Relaxed structures from a DFT study of an ordered monolayer of the thiol C6H5F9S (R-SH → RS* + H*, R = 1H,1H,2H,2H-perfluorohexyl, H* on a surface anion) on bare Cu2O(111)

They can include metastable forms, forms that only their symmetry keeps from distorting, and reference structures, such as a clean host or a free molecule. Many lattices were held, and may come from another functional. Learned potentials proposed many of the starting structures, and made any amorphous part.

A slab (6 C, 16 Cu, 9 F, 5 H, 8 O and 1 S atoms), relaxed in rev-vdW-DF2 with the first 12 atoms held:
45
Lattice="2.9912 -5.1809 0 2.9912 5.1809 0 0 0 36" pbc="T T F"
O 3.5 1.739 1
Cu 1.951 -2.578 1.627
Cu 3.378 0.077 1.687
Cu 2.124 2.662 1.716
O 3.496 -1.709 2.111
Cu 0.98 -0.497 2.224
O 2.842 -4.786 3.472
Cu 3.041 -1.505 3.914
Cu 1.334 1.229 4.211
Cu 4.325 1.218 4.158
Cu 2.772 3.872 4.253
O 2.842 2.11 4.836
O 2.753 -1.319 5.768
Cu 2.735 -3.026 6.519
Cu 1.246 -0.472 6.452
Cu 4.262 -0.47 6.464
Cu 2.682 2.032 6.692
O 2.762 -4.774 7.166
O 2.458 2.043 8.539
Cu 3.974 3.162 8.766
Cu 3.949 -2.113 8.901
Cu 5.674 0.289 9.039
O 2.468 -1.106 9.518
Cu 3.416 0.966 9.803
H 2.358 -1.209 10.488
S 4.984 0.119 11.085
H 3.06 -2.895 11.344
C 2.76 -3.689 12.042
H 0.685 1.09 12.497
F 2.181 -0.86 12.71
H 3.79 2.188 12.702
C 4.796 2.009 13.12
C 2.305 -1.857 13.68
H 4.698 1.276 13.935
F 3.644 -1.928 13.994
F 3.23 4.057 14.568
F 2.033 0.96 14.739
C 1.537 -1.361 14.943
C 2.093 -0.076 15.634
F 1.543 -2.369 15.871
F 3.394 -0.268 15.995
F 3.007 -4.64 16.684
C 1.335 0.38 16.924
F 1.85 1.566 17.324
F 1.495 -0.519 17.917

A slab (6 C, 16 Cu, 9 F, 5 H, 8 O and 1 S atoms), relaxed in rev-vdW-DF2 with the first 12 atoms held:
45
Lattice="2.9912 -5.1809 0 2.9912 5.1809 0 0 0 36" pbc="T T F"
O 3.5 1.739 1
Cu 1.951 -2.578 1.627
Cu 3.378 0.077 1.687
Cu 2.124 2.662 1.716
O 3.496 -1.709 2.111
Cu 0.98 -0.497 2.224
O 2.842 -4.786 3.472
Cu 3.041 -1.505 3.914
Cu 1.334 1.229 4.211
Cu 4.325 1.218 4.158
Cu 2.772 3.872 4.253
O 2.842 2.11 4.836
O 2.772 -1.366 5.774
Cu 2.756 -3.094 6.466
Cu 1.282 -0.525 6.516
Cu 4.269 -0.494 6.469
Cu 2.686 2.024 6.689
O 5.767 0.368 7.178
O 2.577 1.847 8.534
Cu 4.304 2.604 8.772
Cu 2.73 0.035 8.881
Cu 5.604 0.311 9.052
O 2.836 -1.739 9.543
Cu 2.118 3.195 9.813
H 2.639 -1.714 10.504
S 5.213 -0.235 11.12
H 1.633 0.139 11.265
C 0.873 -0.227 11.974
H 1.115 -1.256 12.275
F 2.903 1.754 12.83
H 3.342 -3.521 12.938
C 0.805 0.689 13.198
C 2.197 0.968 13.733
F 2.915 -0.201 13.882
H 0.193 0.234 13.992
F 4.197 2.985 14.842
F 4.463 -2.316 14.946
C 2.198 1.71 15.102
C 3.592 2.093 15.688
F 4.376 0.978 15.778
F 1.555 0.914 16.015
C 3.573 2.752 17.107
F 2.782 3.848 17.121
F 1.845 -2.057 17.421
F 3.135 1.879 18.038

A slab (6 C, 16 Cu, 9 F, 5 H, 8 O and 1 S atoms), relaxed in rev-vdW-DF2 with the first 12 atoms held:
45
Lattice="2.9912 -5.1809 0 2.9912 5.1809 0 0 0 36" pbc="T T F"
O 3.5 1.739 1
Cu 1.951 -2.578 1.627
Cu 3.378 0.077 1.687
Cu 2.124 2.662 1.716
O 3.496 -1.709 2.111
Cu 0.98 -0.497 2.224
O 2.842 -4.786 3.472
Cu 3.041 -1.505 3.914
Cu 1.334 1.229 4.211
Cu 4.325 1.218 4.158
Cu 2.772 3.872 4.253
O 2.842 2.11 4.836
O 2.734 -1.352 5.768
Cu 2.752 -3.073 6.48
Cu 1.259 -0.459 6.459
Cu 4.214 -0.488 6.515
Cu 2.768 2.193 6.695
O 5.737 0.374 7.164
O 2.597 2.317 8.535
Cu 2.396 0.459 8.84
Cu 3.962 -2.051 8.916
Cu 5.72 0.421 9.041
O 2.391 -1.266 9.67
Cu 4.05 2.114 9.813
H 2.59 -1.061 10.61
S 5.095 0.663 11.087
H 3.784 -2.795 11.515
C 3.406 -3.663 12.078
H 1.255 0.824 12.213
F 2.819 -0.929 12.978
C 2.81 -3.259 13.438
H 4.701 1.972 13.382
C 3.282 -1.893 13.876
F 4.659 -1.805 13.871
H 3.064 -3.994 14.216
F 2.8 0.878 14.995
F 1.393 -1.497 15.247
C 2.766 -1.491 15.292
C 3.223 -0.107 15.848
F 4.588 -0.074 15.915
F 3.174 -2.454 16.178
F 1.341 0.274 17.302
C 2.691 0.262 17.273
F 3.142 1.499 17.586
F 3.144 -0.61 18.198

A slab (16 Cu and 8 O atoms), relaxed in rev-vdW-DF2 with the first 12 atoms held:
24
Lattice="2.9912 -5.1809 0 2.9912 5.1809 0 0 0 36" pbc="T T F"
O 3.5 1.739 1
Cu 1.951 -2.578 1.627
Cu 3.378 0.077 1.687
Cu 2.124 2.662 1.716
O 3.496 -1.709 2.111
Cu 0.98 -0.497 2.224
O 2.842 -4.786 3.472
Cu 3.041 -1.505 3.914
Cu 1.334 1.229 4.211
Cu 4.325 1.218 4.158
Cu 2.772 3.872 4.253
O 2.842 2.11 4.836
O 2.757 -1.404 5.765
Cu 1.258 -0.533 6.444
Cu 4.275 -0.498 6.39
Cu 2.769 -3.12 6.504
Cu 2.784 1.849 6.692
O 5.768 0.334 7.193
O 2.741 1.392 8.524
Cu 2.532 4.226 8.58
Cu 2.84 -0.408 9.018
Cu 4.229 2.38 9.044
Cu 4.208 -2.895 9.097
O 2.739 -2.066 9.766

A slab (12 C, 48 Cu, 18 F, 10 H, 24 O and 2 S atoms), relaxed in rev-vdW-DF2 with the first 36 atoms held:
114
Lattice="8.9736 5.1809 0 0 10.3618 0 0 0 36" pbc="T T F"
O 0.509 6.92 1
O 6.491 6.92 1
O 3.5 12.101 1
Cu 1.951 7.784 1.627
Cu 7.934 7.784 1.627
Cu 4.942 12.965 1.627
Cu 2.124 2.662 1.716
Cu 0.387 5.258 1.687
Cu 6.369 5.258 1.687
Cu 5.116 7.843 1.716
Cu 3.378 10.439 1.687
Cu 8.107 13.024 1.716
O 0.505 3.472 2.111
O 3.496 8.653 2.111
O 6.487 13.834 2.111
Cu 3.972 4.684 2.224
Cu 0.98 9.865 2.224
Cu 6.963 9.865 2.224
O 2.842 5.576 3.472
O 8.824 5.576 3.472
O 5.833 10.757 3.472
Cu 0.05 3.676 3.914
Cu 6.032 3.676 3.914
Cu 3.041 8.857 3.914
Cu 1.334 1.229 4.211
Cu 1.334 6.399 4.158
Cu 4.325 6.41 4.211
Cu 7.316 6.399 4.158
Cu 4.325 11.579 4.158
Cu 7.316 11.591 4.211
Cu 2.772 3.872 4.253
Cu 5.763 9.053 4.253
Cu 8.754 14.234 4.253
O 2.842 2.11 4.836
O 5.833 7.291 4.836
O 8.824 12.472 4.836
O 8.632 9.018 5.74
O 5.853 3.8 5.786
O 2.74 9.058 5.758
Cu 1.189 4.685 6.403
Cu 4.328 4.662 6.424
Cu 2.777 7.301 6.391
Cu 7.315 4.712 6.548
Cu 8.7 7.322 6.545
Cu 7.174 9.895 6.523
Cu 1.296 9.96 6.548
Cu 4.219 9.857 6.593
Cu 5.768 12.467 6.583
Cu 2.721 2.136 6.689
Cu 5.723 7.297 6.695
Cu 8.882 12.614 6.695
O 2.764 5.523 6.957
O 8.773 5.618 7.283
O 5.698 10.743 7.314
O 2.627 2.155 8.548
O 5.575 7.363 8.549
O 0.002 7.597 8.539
Cu 2.962 10.612 8.647
H 8.957 5.464 8.679
Cu 3.843 8.329 8.715
Cu 1.147 3.227 8.834
Cu 4.124 3.21 8.841
Cu 7.159 8.314 8.801
Cu 8.794 10.947 8.813
Cu 7.278 13.463 8.846
Cu 5.614 5.547 8.911
Cu 2.835 5.663 8.855
Cu 5.568 10.453 9.198
Cu 1.471 8.809 9.415
O 8.609 9.234 9.413
O 5.725 3.839 9.596
O 0.229 10.319 9.669
H 0.513 0.729 10.196
S 2.567 7.174 10.372
Cu 5.618 12.597 10.592
H 4.88 7.371 11.118
H 7.956 10.812 11.348
S 5.513 10.623 11.4
H 7.449 8.374 11.467
C 3.917 7.241 11.633
H 3.836 5.073 11.695
F 8.86 6.557 12.073
C 7.231 10.429 12.079
F 0.914 4.109 12.17
F 2.459 1.872 12.35
H 3.727 8.113 12.274
C 3.869 5.92 12.402
C 7.514 8.965 12.394
F 6.237 5.718 12.466
H 2.973 5.858 13.041
C 8.897 8.762 12.981
F 1.502 9.71 13.037
H 7.26 11.051 12.986
H 6.787 8.564 13.12
C 0.249 2.07 13.208
F 4.752 3.399 13.24
C 5.106 5.742 13.26
C 1.733 1.697 13.498
F 7.35 14.093 13.911
C 1.974 10.584 13.963
C 5.074 4.426 14.096
F 5.254 6.801 14.14
F 3.305 10.384 14.097
F 0.04 4.221 14.201
F 8.445 6.806 14.239
F 2.223 2.516 14.471
C 6.382 4.013 14.837
F 4.073 4.549 15.022
F 1.381 10.331 15.146
F 5.797 12.046 15.055
F 6.802 5.042 15.625
C 6.254 13.112 15.756
F 7.479 12.811 16.242
F 5.422 13.343 16.791

A slab (12 C, 48 Cu, 18 F, 10 H, 24 O and 2 S atoms), relaxed in rev-vdW-DF2 with the first 36 atoms held:
114
Lattice="8.9736 5.1809 0 0 10.3618 0 0 0 36" pbc="T T F"
O 0.509 6.92 1
O 6.491 6.92 1
O 3.5 12.101 1
Cu 1.951 7.784 1.627
Cu 7.934 7.784 1.627
Cu 4.942 12.965 1.627
Cu 2.124 2.662 1.716
Cu 0.387 5.258 1.687
Cu 6.369 5.258 1.687
Cu 5.116 7.843 1.716
Cu 3.378 10.439 1.687
Cu 8.107 13.024 1.716
O 0.505 3.472 2.111
O 3.496 8.653 2.111
O 6.487 13.834 2.111
Cu 3.972 4.684 2.224
Cu 0.98 9.865 2.224
Cu 6.963 9.865 2.224
O 2.842 5.576 3.472
O 8.824 5.576 3.472
O 5.833 10.757 3.472
Cu 0.05 3.676 3.914
Cu 6.032 3.676 3.914
Cu 3.041 8.857 3.914
Cu 1.334 1.229 4.211
Cu 1.334 6.399 4.158
Cu 4.325 6.41 4.211
Cu 7.316 6.399 4.158
Cu 4.325 11.579 4.158
Cu 7.316 11.591 4.211
Cu 2.772 3.872 4.253
Cu 5.763 9.053 4.253
Cu 8.754 14.234 4.253
O 2.842 2.11 4.836
O 5.833 7.291 4.836
O 8.824 12.472 4.836
O 2.74 9.048 5.743
O 8.658 9.02 5.745
O 5.812 3.809 5.78
Cu 1.203 4.703 6.449
Cu 1.258 9.941 6.425
Cu 4.308 4.673 6.48
Cu 2.78 7.315 6.453
Cu 7.177 9.884 6.513
Cu 7.256 4.656 6.636
Cu 8.715 7.353 6.62
Cu 4.189 9.892 6.585
Cu 5.737 12.476 6.573
Cu 2.736 2.127 6.687
Cu 5.721 7.225 6.693
Cu 8.867 12.597 6.697
O 2.766 5.549 7.059
O 8.769 5.581 7.328
O 5.69 10.745 7.279
H 0.078 0.269 8.307
O 2.644 2.149 8.53
O 5.56 7.248 8.55
O 8.962 12.73 8.537
Cu 2.827 10.507 8.641
Cu 3.904 8.29 8.663
Cu 4.166 3.145 8.844
Cu 1.11 3.158 8.789
Cu 7.124 8.236 8.778
Cu 8.729 10.902 8.775
Cu 5.598 5.443 8.946
Cu 2.66 5.895 8.903
Cu 7.299 13.427 8.924
Cu 5.471 10.366 9.13
O 8.568 9.176 9.353
O 1.023 10.194 9.517
O 5.738 3.753 9.685
Cu 1.659 8.397 9.738
H 1.011 10.72 10.34
Cu 5.581 12.452 10.589
S 2.173 6.613 10.854
H 4.579 6.889 11.211
S 5.377 10.446 11.327
H 7.823 10.542 11.291
H 7.291 8.11 11.368
H 3.817 4.538 11.868
F 8.816 6.326 11.937
C 3.714 6.705 11.866
C 7.082 10.167 12.008
F 0.73 3.904 12.16
F 2.363 1.701 12.277
C 7.336 8.692 12.303
F 6.21 5.299 12.524
C 3.835 5.365 12.597
H 3.607 7.548 12.564
C 8.709 8.499 12.921
H 7.124 10.769 12.927
H 6.595 8.284 13.009
C 0.131 1.822 13.106
F 1.48 9.533 13.11
H 2.987 5.22 13.286
C 1.633 1.546 13.428
F 4.862 2.895 13.379
C 5.125 5.254 13.38
F 7.489 13.687 13.843
C 1.941 10.475 13.973
F 8.334 6.477 14.101
F 3.28 10.33 14.093
C 5.211 3.935 14.21
F 8.763 9.098 14.168
F 5.266 6.314 14.26
F 2.075 2.438 14.358
C 6.588 13.935 14.845
F 6.089 11.592 15.12
F 4.282 4.012 15.213
F 1.38 10.273 15.182
F 7.03 4.62 15.598
C 6.584 12.673 15.771
F 7.858 12.406 16.137
F 5.85 12.885 16.883

A slab (12 C, 48 Cu, 18 F, 10 H, 24 O and 2 S atoms), relaxed in rev-vdW-DF2 with the first 36 atoms held:
114
Lattice="8.9736 5.1809 0 0 10.3618 0 0 0 36" pbc="T T F"
O 0.509 6.92 1
O 6.491 6.92 1
O 3.5 12.101 1
Cu 1.951 7.784 1.627
Cu 7.934 7.784 1.627
Cu 4.942 12.965 1.627
Cu 2.124 2.662 1.716
Cu 0.387 5.258 1.687
Cu 6.369 5.258 1.687
Cu 5.116 7.843 1.716
Cu 3.378 10.439 1.687
Cu 8.107 13.024 1.716
O 0.505 3.472 2.111
O 3.496 8.653 2.111
O 6.487 13.834 2.111
Cu 3.972 4.684 2.224
Cu 0.98 9.865 2.224
Cu 6.963 9.865 2.224
O 2.842 5.576 3.472
O 8.824 5.576 3.472
O 5.833 10.757 3.472
Cu 0.05 3.676 3.914
Cu 6.032 3.676 3.914
Cu 3.041 8.857 3.914
Cu 1.334 1.229 4.211
Cu 1.334 6.399 4.158
Cu 4.325 6.41 4.211
Cu 7.316 6.399 4.158
Cu 4.325 11.579 4.158
Cu 7.316 11.591 4.211
Cu 2.772 3.872 4.253
Cu 5.763 9.053 4.253
Cu 8.754 14.234 4.253
O 2.842 2.11 4.836
O 5.833 7.291 4.836
O 8.824 12.472 4.836
O 5.713 3.927 5.765
O 2.788 8.915 5.778
O 8.766 9.056 5.762
Cu 1.354 4.739 6.348
Cu 7.237 4.752 6.482
Cu 8.813 7.319 6.461
Cu 1.319 9.831 6.48
Cu 4.265 9.856 6.466
Cu 7.282 9.969 6.455
Cu 5.748 12.569 6.497
Cu 4.216 4.692 6.584
Cu 2.759 7.234 6.618
Cu 2.759 2.08 6.683
Cu 6.009 7.498 6.666
Cu 8.725 12.427 6.712
O 8.796 5.567 7.117
O 5.748 10.816 7.117
O 2.753 5.521 7.393
O 2.816 2 8.53
O 6.246 7.738 8.498
O 8.629 12.494 8.58
Cu 4.303 3.039 8.845
Cu 1.593 5.068 8.785
Cu 6.041 5.906 8.786
Cu 4.476 8.297 8.806
Cu 1.281 8.127 8.932
Cu 7.753 8.775 8.949
Cu 2.882 10.496 8.867
Cu 7.208 13.663 8.865
Cu 8.662 5.548 9.016
Cu 5.506 10.776 9.008
O 5.639 4.196 9.534
O 2.866 8.784 9.537
Cu 1.369 2.043 9.707
O 0.126 4.638 9.877
Cu 7.677 11.436 9.962
H 5.607 4.24 10.512
H 0.347 4.194 10.724
S 8.72 6.566 10.963
S 5.868 11.078 11.142
H 6.594 8.752 11.223
H 3.998 8.847 11.447
F 3.696 4.64 11.608
F 5.429 6.635 11.571
H 1.428 10.192 11.835
H 8.45 13.928 11.829
C 6.059 9.409 11.925
F 2.558 6.957 12.177
C 0.498 10.626 12.228
C 4.703 8.79 12.296
C 8.46 14.72 12.598
H 7.443 4.779 12.667
C 4.876 7.328 12.652
H 6.69 9.546 12.815
C 3.662 5.009 12.936
F 1.316 4.524 12.97
C 3.561 6.567 13.025
H 0.735 0.901 13.093
H 4.247 9.308 13.158
F 2.721 2.874 13.341
F 8.509 11.843 13.316
F 4.816 4.591 13.531
C 2.491 4.191 13.565
F 5.76 7.164 13.701
F 6.692 12.982 13.911
C 8.776 14.108 13.951
F 1.153 8.673 14.072
C 8.015 12.773 14.201
F 3.214 6.904 14.303
F 2.387 4.393 14.889
F 8.445 14.989 14.964
F 8.238 9.818 15.094
F 6.228 10.679 15.309
C 8.096 12.166 15.636
C 7.5 10.725 15.775
F 0.428 6.922 16.032
F 7.406 12.968 16.496
F 7.496 10.378 17.079

A slab (48 Cu and 24 O atoms), relaxed in rev-vdW-DF2 with the first 36 atoms held:
72
Lattice="8.9736 5.1809 0 0 10.3618 0 0 0 36" pbc="T T F"
O 0.509 6.92 1
O 6.491 6.92 1
O 3.5 12.101 1
Cu 1.951 7.784 1.627
Cu 7.934 7.784 1.627
Cu 4.942 12.965 1.627
Cu 2.124 2.662 1.716
Cu 0.387 5.258 1.687
Cu 6.369 5.258 1.687
Cu 5.116 7.843 1.716
Cu 3.378 10.439 1.687
Cu 8.107 13.024 1.716
O 0.505 3.472 2.111
O 3.496 8.653 2.111
O 6.487 13.834 2.111
Cu 3.972 4.684 2.224
Cu 0.98 9.865 2.224
Cu 6.963 9.865 2.224
O 2.842 5.576 3.472
O 8.824 5.576 3.472
O 5.833 10.757 3.472
Cu 0.05 3.676 3.914
Cu 6.032 3.676 3.914
Cu 3.041 8.857 3.914
Cu 1.334 1.229 4.211
Cu 1.334 6.399 4.158
Cu 4.325 6.41 4.211
Cu 7.316 6.399 4.158
Cu 4.325 11.579 4.158
Cu 7.316 11.591 4.211
Cu 2.772 3.872 4.253
Cu 5.763 9.053 4.253
Cu 8.754 14.234 4.253
O 2.842 2.11 4.836
O 5.833 7.291 4.836
O 8.824 12.472 4.836
O 5.812 3.879 5.775
O 8.761 8.855 5.783
O 2.676 9.035 5.759
Cu 4.214 9.932 6.305
Cu 1.267 4.652 6.386
Cu 7.296 9.843 6.359
Cu 5.815 12.508 6.428
Cu 4.272 4.669 6.461
Cu 2.74 7.315 6.481
Cu 7.325 4.651 6.591
Cu 8.736 7.131 6.565
Cu 1.189 9.855 6.566
Cu 2.655 1.929 6.674
Cu 5.79 7.052 6.702
Cu 8.837 12.361 6.694
O 5.776 10.745 6.976
O 2.765 5.558 7.091
O 8.743 5.484 7.416
Cu 5.648 9.521 8.418
O 2.496 1.723 8.522
O 5.737 6.649 8.55
O 8.871 12.219 8.557
Cu 2.314 4.776 8.772
Cu 3.955 2.788 8.965
Cu 5.619 4.841 8.979
Cu 7.181 7.732 9.042
Cu 1.513 7.866 8.996
Cu 8.702 10.413 9.03
Cu 7.224 12.97 8.973
Cu 1.031 2.715 9.075
Cu 4.312 7.681 9.141
Cu 3.06 10.372 9.085
O 8.532 8.735 9.739
O 5.626 13.514 9.749
O 2.949 8.679 9.783
Cu 5.427 11.454 9.758

A slab (6 C, 32 Cu, 9 F, 5 H, 16 O and 1 S atoms), relaxed in rev-vdW-DF2 with the first 24 atoms held:
69
Lattice="0 10.3618 0 -5.9824 0 0 0 0 36" pbc="T T F"
O -2.482 1.739 1
O -5.474 6.92 1
Cu -1.04 2.603 1.627
Cu -4.031 7.784 1.627
Cu -2.604 0.077 1.687
Cu -3.858 2.662 1.716
Cu -5.595 5.258 1.687
Cu -0.867 7.843 1.716
O -5.477 3.472 2.111
O -2.486 8.653 2.111
Cu -2.011 4.684 2.224
Cu -5.002 9.865 2.224
O -0.15 0.395 3.472
O -3.141 5.576 3.472
Cu -5.933 3.676 3.914
Cu -2.941 8.857 3.914
Cu -4.649 1.229 4.211
Cu -1.657 1.218 4.158
Cu -4.649 6.399 4.158
Cu -1.658 6.41 4.211
Cu -3.211 3.872 4.253
Cu -0.219 9.053 4.253
O -3.14 2.11 4.836
O -0.149 7.291 4.836
O -0.208 3.859 5.79
O -3.216 8.986 5.794
Cu -4.705 9.869 6.527
Cu -1.729 9.866 6.539
Cu -0.204 2.144 6.56
Cu -4.674 4.71 6.564
Cu -1.715 4.723 6.558
Cu -3.204 7.252 6.567
Cu -3.147 2.151 6.662
Cu -0.2 7.191 6.671
O -0.225 0.386 7.25
O -3.196 5.557 7.304
O -3.149 2.225 8.495
O -0.236 7.157 8.522
Cu -4.677 8.166 8.719
Cu -1.741 8.181 8.805
Cu -3.178 0.436 8.91
Cu -4.703 3.142 8.915
Cu -0.19 5.357 8.931
Cu -1.594 3.088 8.986
Cu -0.156 0.091 9.125
O -3.227 9.042 9.595
O -0.155 3.799 9.938
H -3.371 8.977 10.563
Cu -0.062 2.084 10.734
H -1.057 7.878 11.165
S -5.69 0.06 11.289
F -2.104 5.717 11.443
H -2.062 10.159 11.865
F -4.596 5.57 12.168
C -1.083 8.222 12.215
F -3.02 3.205 12.337
F -3.471 8.078 12.322
C -1.123 9.751 12.267
H -0.175 7.836 12.705
C -2.336 6.039 12.754
C -2.28 7.591 12.891
C -3.685 5.362 13.164
H -1.004 10.118 13.297
C -3.595 3.819 13.4
F -1.323 5.517 13.515
F -4.846 3.328 13.559
F -2.33 7.919 14.223
F -4.16 5.923 14.317
F -2.882 3.533 14.509

A slab (6 C, 32 Cu, 9 F, 5 H, 16 O and 1 S atoms), relaxed in rev-vdW-DF2 with the first 24 atoms held:
69
Lattice="0 10.3618 0 -5.9824 0 0 0 0 36" pbc="T T F"
O -2.482 1.739 1
O -5.474 6.92 1
Cu -1.04 2.603 1.627
Cu -4.031 7.784 1.627
Cu -2.604 0.077 1.687
Cu -3.858 2.662 1.716
Cu -5.595 5.258 1.687
Cu -0.867 7.843 1.716
O -5.477 3.472 2.111
O -2.486 8.653 2.111
Cu -2.011 4.684 2.224
Cu -5.002 9.865 2.224
O -0.15 0.395 3.472
O -3.141 5.576 3.472
Cu -5.933 3.676 3.914
Cu -2.941 8.857 3.914
Cu -4.649 1.229 4.211
Cu -1.657 1.218 4.158
Cu -4.649 6.399 4.158
Cu -1.658 6.41 4.211
Cu -3.211 3.872 4.253
Cu -0.219 9.053 4.253
O -3.14 2.11 4.836
O -0.149 7.291 4.836
O -0.225 3.887 5.75
O -3.221 8.955 5.795
Cu -4.672 4.813 6.341
Cu -0.212 2.152 6.47
Cu -4.704 9.872 6.487
Cu -1.736 9.876 6.494
Cu -1.697 4.741 6.553
Cu -3.242 7.251 6.635
Cu -3.082 2.227 6.693
Cu -0.234 7.216 6.682
O -0.223 0.407 7.166
O -3.208 5.512 7.347
O -3.006 2.435 8.535
O -0.315 7.237 8.542
Cu -4.051 4.247 8.633
Cu -4.746 8.258 8.725
Cu -1.798 8.297 8.803
Cu -3.13 0.649 8.915
Cu -1.295 3.084 8.869
Cu -0.158 5.459 9.002
Cu -0.166 0.186 9.052
O -3.282 9.21 9.52
O -5.688 3.78 9.63
Cu -5.645 2.169 10.541
H -3.423 9.164 10.493
S -5.564 0.146 11.184
H -0.979 8.061 11.172
F -1.998 5.926 11.458
H -1.942 0.02 11.806
F -4.532 5.854 12.086
C -1.007 8.429 12.214
C -1.013 9.962 12.219
F -3.019 3.45 12.27
F -3.394 8.318 12.316
H -0.106 8.041 12.717
C -2.283 6.264 12.758
C -2.213 7.818 12.889
C -3.659 5.61 13.109
H -0.867 0.002 13.232
C -3.615 4.061 13.321
F -4.884 3.601 13.427
F -1.311 5.729 13.561
F -2.265 8.148 14.221
F -4.16 6.167 14.251
F -2.949 3.742 14.45

A slab (32 Cu and 16 O atoms), relaxed in rev-vdW-DF2 with the first 24 atoms held:
48
Lattice="0 10.3618 0 -5.9824 0 0 0 0 36" pbc="T T F"
O -2.482 1.739 1
O -5.474 6.92 1
Cu -1.04 2.603 1.627
Cu -4.031 7.784 1.627
Cu -2.604 0.077 1.687
Cu -3.858 2.662 1.716
Cu -5.595 5.258 1.687
Cu -0.867 7.843 1.716
O -5.477 3.472 2.111
O -2.486 8.653 2.111
Cu -2.011 4.684 2.224
Cu -5.002 9.865 2.224
O -0.15 0.395 3.472
O -3.141 5.576 3.472
Cu -5.933 3.676 3.914
Cu -2.941 8.857 3.914
Cu -4.649 1.229 4.211
Cu -1.657 1.218 4.158
Cu -4.649 6.399 4.158
Cu -1.658 6.41 4.211
Cu -3.211 3.872 4.253
Cu -0.219 9.053 4.253
O -3.14 2.11 4.836
O -0.149 7.291 4.836
O -0.242 3.934 5.767
O -3.199 8.866 5.786
Cu -4.692 9.879 6.255
Cu -0.24 2.182 6.39
Cu -1.728 9.831 6.391
Cu -4.695 4.711 6.563
Cu -1.762 4.712 6.562
Cu -3.18 7.143 6.565
Cu -3.368 2.028 6.677
Cu -0.065 7.189 6.706
O -0.229 0.414 6.959
O -3.225 5.483 7.381
O -3.609 1.924 8.527
Cu -5.618 9.876 8.544
O -5.908 7.081 8.583
Cu -0.247 5.271 8.904
Cu -2.1 2.899 9.007
Cu -3.232 0.175 9.087
Cu -5.219 2.685 9.066
Cu -4.334 7.952 9.082
Cu -1.393 8.124 9.063
O -0.619 3.675 9.72
Cu -0.966 0.961 9.799
O -2.904 8.869 9.758
